Relaxed surfaces of Pb5Zr4TiO15 (Cm)

Miller indices refer to the conventional cell with roughly a = 6.0 Å, b = 5.9 Å, c = 20.8 Å, beta = 90.9°. A slab's termination, or an adsorbate's site, needn't be the most stable one. Unless it was free, the lattice is the bulk crystal's, which may come from another functional.

A (111) slab (45 O, 15 Pb, 3 Ti and 12 Zr atoms), relaxed in r2SCAN with the first 27 atoms held:
75
Lattice="4.1809 0 0 0.2554 21.023 0 0 0 26.9019" pbc="T T F"
O 2.587 13.544 11.223
O 0.266 5.287 11.589
Zr 2.278 5.086 11.731
Pb 4.27 15.174 11.868
O 2.492 7.261 11.977
O 2.623 17.644 12.062
O 0.407 9.144 12.393
Ti 2.22 8.994 12.619
O 2.546 10.971 12.711
Pb 4.301 19.278 12.709
O 2.399 0.729 12.901
O 0.355 13.133 13.16
Zr 2.365 12.928 13.308
Pb 4.082 2.366 13.545
O 2.568 15.079 13.56
O 2.426 4.831 13.736
O 0.386 17.233 13.995
Zr 2.396 17.033 14.149
Pb 4.13 6.48 14.37
O 2.443 8.714 14.417
O 2.602 19.186 14.398
O 0.164 0.319 14.835
Zr 2.174 0.117 14.987
Pb 4.181 10.223 15.114
O 2.379 2.269 15.238
O 2.521 12.676 15.313
O 0.199 4.418 15.678
O 0.332 5.981 7.357
Zr 2.388 6.335 7.729
O 2.485 8.242 7.87
Pb 0.386 16.284 7.972
O 2.505 18.66 8.105
Pb 3.874 20.368 8.303
O 2.518 11.795 8.716
O 2.513 1.377 8.847
O 0.459 9.905 8.82
Ti 2.211 9.902 8.769
O 0.4 14.06 8.952
O 2.508 15.872 9.086
Zr 2.47 13.69 9.27
Pb 4.069 3.015 9.373
O 2.436 5.786 9.586
O 0.41 17.576 9.872
Zr 2.456 17.912 9.984
Pb 0.097 7.455 10.364
O 2.814 19.974 10.446
O 2.539 9.516 10.534
Zr 2.223 0.933 10.884
O 0.234 1.245 10.851
Pb 0.135 11.084 10.984
O 2.451 3.159 11.086
Zr 2.191 4.166 15.774
Pb 4.217 14.179 15.935
O 2.524 6.356 16.13
O 2.474 16.543 16.149
O 0.353 8.22 16.457
Ti 2.164 8.198 16.644
O 2.558 10.063 16.8
O 2.511 20.812 17.018
Pb 4.398 18.559 17.144
O 0.263 12.096 17.228
Zr 2.27 12.116 17.564
O 2.481 4.049 17.808
O 2.477 14.144 17.786
Pb 3.844 5.875 18.045
Zr 2.36 16.174 18.053
Pb 3.722 2.04 18.167
O 0.308 16.303 18.253
O 2.449 7.814 18.401
O 2.415 18.251 18.452
Zr 2.319 20.384 18.924
Pb 3.873 9.701 19.02
O 0.286 20.124 19.031
O 2.318 11.19 19.289
O 2.192 1.257 19.477

A (010) slab (60 O, 20 Pb, 4 Ti and 16 Zr atoms), relaxed in r2SCAN with the first 40 atoms held:
100
Lattice="5.9594 0 0 0.2654 20.5646 0 0 0 26.7018" pbc="T T F"
O 3.572 0.253 11.884
Zr 3.329 2.286 11.884
Pb 6.006 4.187 11.884
O 3.616 4.444 11.884
Zr 3.382 6.471 11.884
Pb 0.115 8.383 11.884
O 3.682 8.65 11.884
Ti 3.301 10.478 11.884
Pb 0.186 12.198 11.884
O 3.758 12.432 11.884
Zr 3.504 14.47 11.884
Pb 0.218 16.368 11.884
O 3.79 16.626 11.884
Zr 3.547 18.659 11.884
Pb 6.22 20.557 11.884
O 5.01 2.452 13.271
O 5.054 6.638 13.277
O 2.185 10.578 13.336
O 5.183 14.639 13.273
O 5.23 18.823 13.27
O 2.031 2.452 13.431
O 2.074 6.638 13.424
O 5.165 10.578 13.366
O 2.203 14.639 13.428
O 2.25 18.823 13.431
O 0.592 0.253 14.817
Zr 0.349 2.286 14.817
Pb 3.026 4.187 14.817
O 0.637 4.444 14.817
Zr 0.402 6.471 14.817
Pb 3.094 8.383 14.817
O 0.703 8.65 14.817
Ti 0.321 10.478 14.817
Pb 3.166 12.198 14.817
O 0.778 12.432 14.817
Zr 0.525 14.47 14.817
Pb 3.198 16.368 14.817
O 0.81 16.626 14.817
Zr 0.568 18.659 14.817
Pb 3.24 20.557 14.817
Pb 1.046 4.399 6.607
Pb 1.258 16.573 6.617
Pb 5.216 0.204 6.868
O 0.203 2.314 7.114
O 6.014 6.279 7.14
O 0.45 18.675 7.127
O 6.119 14.773 7.15
O 4.514 10.503 8.035
O 0.741 8.729 8.811
O 0.76 12.274 8.832
O 0.097 0.213 8.904
O 0.798 4.41 8.919
O 1.016 16.574 8.939
Zr 0.429 6.478 9.043
Ti 5.982 10.486 8.957
Zr 0.546 14.471 9.045
Pb 3.093 8.616 9.096
Pb 3.146 12.342 9.083
Zr 0.481 2.296 9.184
Zr 0.734 18.629 9.2
O 2.061 6.761 10.318
O 2.334 10.532 10.328
O 2.188 14.288 10.31
O 2.288 18.907 10.333
O 2.028 2.203 10.353
O 4.968 6.704 10.398
O 5.123 14.527 10.437
O 5.041 2.516 10.533
O 5.197 10.5 10.629
O 5.314 18.615 10.585
O 2.218 10.5 16.073
O 2.335 18.615 16.116
O 2.062 2.516 16.169
O 5.007 2.203 16.348
O 1.988 6.704 16.304
O 2.144 14.527 16.264
O 5.041 6.761 16.384
O 5.313 10.532 16.373
O 5.168 14.288 16.392
O 5.267 18.907 16.369
Zr 3.46 2.296 17.518
Zr 3.714 18.629 17.502
Pb 0.113 8.616 17.606
Pb 0.166 12.342 17.619
Zr 3.409 6.478 17.659
Ti 3.003 10.486 17.745
Zr 3.526 14.471 17.657
O 3.077 0.213 17.798
O 3.778 4.41 17.783
O 3.995 16.574 17.763
O 3.721 8.729 17.891
O 3.74 12.274 17.869
O 1.535 10.503 18.667
O 3.183 2.314 19.588
O 3.035 6.279 19.562
O 3.139 14.773 19.552
O 3.43 18.675 19.575
Pb 2.236 0.204 19.834
Pb 4.026 4.399 20.095
Pb 4.238 16.573 20.085

A (111) slab (45 O, 15 Pb, 3 Ti and 12 Zr atoms), relaxed in r2SCAN with the first 25 atoms held:
75
Lattice="4.1809 0 0 0.2554 21.023 0 0 0 26.8502" pbc="T T F"
O 0.23 1.187 11.589
Zr 2.24 0.985 11.742
Pb 4.247 11.091 11.868
O 2.445 3.138 11.993
O 2.587 13.544 12.067
O 0.266 5.287 12.433
Zr 2.278 5.086 12.575
Pb 4.27 15.174 12.712
O 2.492 7.261 12.821
O 2.623 17.644 12.906
O 0.407 9.144 13.237
Ti 2.22 8.994 13.463
O 2.546 10.971 13.555
Pb 4.301 19.278 13.553
O 2.399 0.729 13.745
O 0.355 13.133 14.004
Zr 2.365 12.928 14.152
Pb 4.082 2.366 14.389
O 2.568 15.079 14.404
O 2.426 4.831 14.58
O 0.386 17.233 14.838
Zr 2.396 17.033 14.993
Pb 4.13 6.48 15.214
O 2.602 19.186 15.242
O 2.443 8.714 15.261
O 0.248 1.896 7.381
Zr 2.312 2.255 7.726
O 2.367 4.143 7.86
Pb 0.332 12.076 8.027
O 2.461 14.564 8.114
Pb 3.857 16.231 8.306
Zr 2.314 6.096 8.604
O 0.281 6.154 8.554
O 2.425 8.189 8.722
O 2.739 18.289 8.851
O 2.481 11.755 9.122
O 0.403 10.1 9.337
Pb 4.29 19.903 9.36
Ti 2.241 9.796 9.497
O 2.381 1.748 9.611
O 0.373 13.484 9.857
Zr 2.414 13.81 9.99
Pb 0.066 3.281 10.351
O 2.42 5.718 10.525
O 2.779 15.871 10.455
Zr 2.448 17.846 10.888
O 0.459 18.167 10.856
Pb 4.264 7.366 11.084
O 2.678 20.09 11.076
O 2.467 9.556 11.273
O 0.192 0.378 15.706
Zr 2.179 0.069 15.833
Pb 4.172 10.149 15.962
O 2.482 2.25 16.187
O 2.428 12.465 16.166
O 0.201 4.337 16.516
Zr 2.179 4.262 16.648
O 2.517 6.314 16.972
O 2.462 16.68 17.019
Pb 4.345 14.461 17.142
O 0.291 8.137 17.295
Ti 2.099 8.171 17.661
O 2.411 10.042 17.748
O 2.723 20.971 17.852
Zr 2.306 12.078 18.068
Pb 3.749 1.88 18.187
Pb 3.967 18.985 18.228
O 0.254 12.185 18.263
O 2.367 14.141 18.473
O 2.514 3.838 18.599
Zr 2.278 16.279 18.928
Pb 3.793 5.934 19.016
O 0.243 16.026 19.036
O 2.209 7.515 19.294
O 2.407 18.176 19.489

A (110) slab (45 O, 15 Pb, 3 Ti and 12 Zr atoms), relaxed in r2SCAN with the first 30 atoms held:
75
Lattice="4.1809 0 0 0.1892 20.5654 0 0 0 27.4508" pbc="T T F"
O 2.443 10.506 11.59
O 2.399 2.379 11.693
O 2.426 6.565 11.695
O 2.521 14.567 11.68
O 2.557 18.751 11.687
Pb 4.082 4.111 11.998
Pb 4.13 8.307 11.988
Pb 4.181 12.123 11.973
Pb 4.204 16.293 11.988
Pb 4.234 20.482 11.996
O 2.479 12.341 13.65
O 2.347 0.162 13.67
O 0.164 2.361 13.669
O 2.379 4.353 13.677
O 0.199 6.547 13.681
O 2.426 8.559 13.668
O 0.34 10.487 13.702
O 0.288 14.549 13.66
O 2.502 16.536 13.665
O 0.32 18.733 13.662
Zr 2.299 14.378 13.846
Zr 2.174 2.194 13.859
Zr 2.212 6.379 13.859
Zr 2.33 18.568 13.854
Ti 2.154 10.385 13.952
O 2.377 10.468 15.771
O 2.333 2.341 15.873
O 2.36 6.527 15.876
O 2.455 14.529 15.86
O 2.49 18.713 15.867
Pb 3.833 16.578 7.464
O 2.427 2.364 7.578
O 2.518 6.56 7.588
O 2.491 14.802 7.585
O 2.634 18.569 7.565
Pb 3.986 3.9 7.676
Pb 4.175 8.024 7.681
Pb 4.071 20.388 7.735
Pb 0.305 12.462 7.93
O 2.469 12.278 9.075
O 2.491 8.763 9.25
O 2.407 0.15 9.485
O 0.199 2.435 9.549
O 0.389 10.674 9.544
O 0.355 14.097 9.54
O 0.363 18.818 9.536
Zr 2.19 2.203 9.612
O 2.474 4.391 9.57
Zr 2.287 6.363 9.599
O 0.273 6.776 9.574
Zr 2.394 14.47 9.555
O 2.736 16.536 9.663
Zr 2.338 18.58 9.653
Ti 2.213 10.46 9.797
Pb 4.142 4.473 16.237
Pb 4.192 12.071 16.241
Pb 4.241 16.328 16.161
Pb 4.148 0.13 16.279
Pb 4.117 8.738 16.275
O 2.261 0.195 17.803
Zr 2.186 2.306 17.815
O 2.292 4.359 17.825
Zr 2.189 6.53 17.841
O 0.188 10.46 17.812
Zr 2.285 14.394 17.836
O 2.426 16.589 17.822
Zr 2.348 18.617 17.812
O 0.139 2.242 17.946
O 0.152 6.316 17.919
O 2.318 8.503 17.923
O 2.351 12.437 17.878
O 0.249 14.624 17.891
O 0.303 18.761 17.939
Ti 2.186 10.464 18.409
O 2.16 10.495 20.022

A (11-1) slab (45 O, 15 Pb, 3 Ti and 12 Zr atoms), relaxed in r2SCAN with the first 27 atoms held:
75
Lattice="4.1809 0 0 0.1229 20.9489 0 0 0 26.9793" pbc="T T F"
O 2.492 7.245 11.272
O 0.355 15.46 11.604
Zr 2.365 15.33 11.82
O 2.546 13.295 12.034
O 2.466 3.143 12.104
Pb 4.148 4.901 12.058
O 0.407 11.488 12.455
Ti 2.22 11.439 12.721
O 2.492 9.593 12.807
Pb 4.111 0.79 12.893
O 2.557 19.981 12.936
O 0.266 7.623 13.221
Zr 2.278 7.494 13.43
O 2.445 5.473 13.655
Pb 4.204 17.633 13.721
O 2.521 15.88 13.764
O 0.23 3.519 14.045
Zr 2.24 3.393 14.264
O 2.413 1.364 14.484
O 2.443 11.883 14.486
Pb 4.181 13.544 14.538
O 0.32 20.358 14.875
Zr 2.33 20.234 15.095
Pb 4.13 9.808 15.315
O 2.502 18.205 15.316
O 2.426 8.042 15.376
O 0.288 16.258 15.707
O 0.388 14.57 7.43
Zr 2.443 14.242 7.817
Pb 0.297 4.297 8.088
O 2.524 12.331 8.051
O 2.419 1.911 8.177
Pb 3.703 0.083 8.308
O 2.498 8.774 8.755
Ti 2.207 10.62 8.872
O 0.452 10.68 8.945
O 2.57 19.287 8.898
O 0.328 6.538 9.019
O 2.425 4.711 9.203
Zr 2.393 6.856 9.368
O 2.495 14.856 9.639
Pb 0.234 17.187 9.718
Zr 2.358 2.57 10.046
O 0.306 3.025 10.01
Pb 0.103 12.818 10.352
O 2.69 0.611 10.608
O 2.555 11.043 10.638
Zr 2.407 19.499 10.897
O 0.389 19.197 10.975
Pb 4.232 9.243 11.122
O 2.517 17.334 11.132
Pb 3.924 5.935 15.924
Zr 2.273 16.221 15.862
O 2.375 4.042 16.238
O 2.561 14.119 16.214
O 0.331 12.271 16.569
Ti 2.151 12.205 16.724
O 2.444 10.383 16.898
O 2.461 20.722 17.121
Pb 4.186 1.753 17.175
O 0.155 8.566 17.44
Zr 2.167 8.305 17.654
O 2.368 6.305 17.792
O 2.588 16.383 17.908
Zr 2.178 4.258 18.189
Pb 3.85 14.416 18.196
Pb 3.903 18.236 18.225
O 0.159 4.253 18.353
O 2.272 2.235 18.524
O 2.431 12.634 18.477
Zr 2.16 0.068 19.048
O 0.125 0.375 19.133
Pb 3.943 10.547 19.084
O 2.251 9.188 19.406
O 2.414 19.133 19.545
